Relaxed crystal structures

TeS2 (C2), relaxed in r2SCAN:
{"group": "C2", "cell": {"a": 8.337, "b": 4.332, "c": 4.894, "beta": 90.57}, "sites": [["Te", "2a", 0, 0, 0], ["S", "4c", 0.0917, 0.6442, 0.3574]]}

Po2TeO6 (P-3m1), relaxed in r2SCAN:
{"group": "P-3m1", "cell": {"a": 3.833, "c": 9.361}, "sites": [["Te", "1a", 0, 0, 0], ["Po", "2d", "1/3", "2/3", 0.3298], ["O", "2c", 0, 0, 0.2441], ["O", "2d", "1/3", "2/3", 0.0795], ["O", "2d", "1/3", "2/3", 0.5857]]}

TeS7 (Cm), relaxed in r2SCAN:
{"group": "Cm", "cell": {"a": 13.138, "b": 8.907, "c": 4.578, "beta": 110.17}, "sites": [["Te", "2a", 0.195, 0, 0.156], ["S", "4b", 0.1148, 0.2109, 0.8279], ["S", "4b", 0.9763, 0.276, -0.0928], ["S", "4b", 0.846, 0.1878, 0.5597], ["S", "2a", 0.7883, 0, -0.284]]}

TeO2 (P-421m), relaxed in PBEsol:
{"group": "P-42_1m", "cell": {"a": 4.877, "c": 4.29}, "sites": [["Te", "2c", 0, 0.5, 0.1474], ["O", "4e", 0.1965, 0.6965, 0.8371]]}
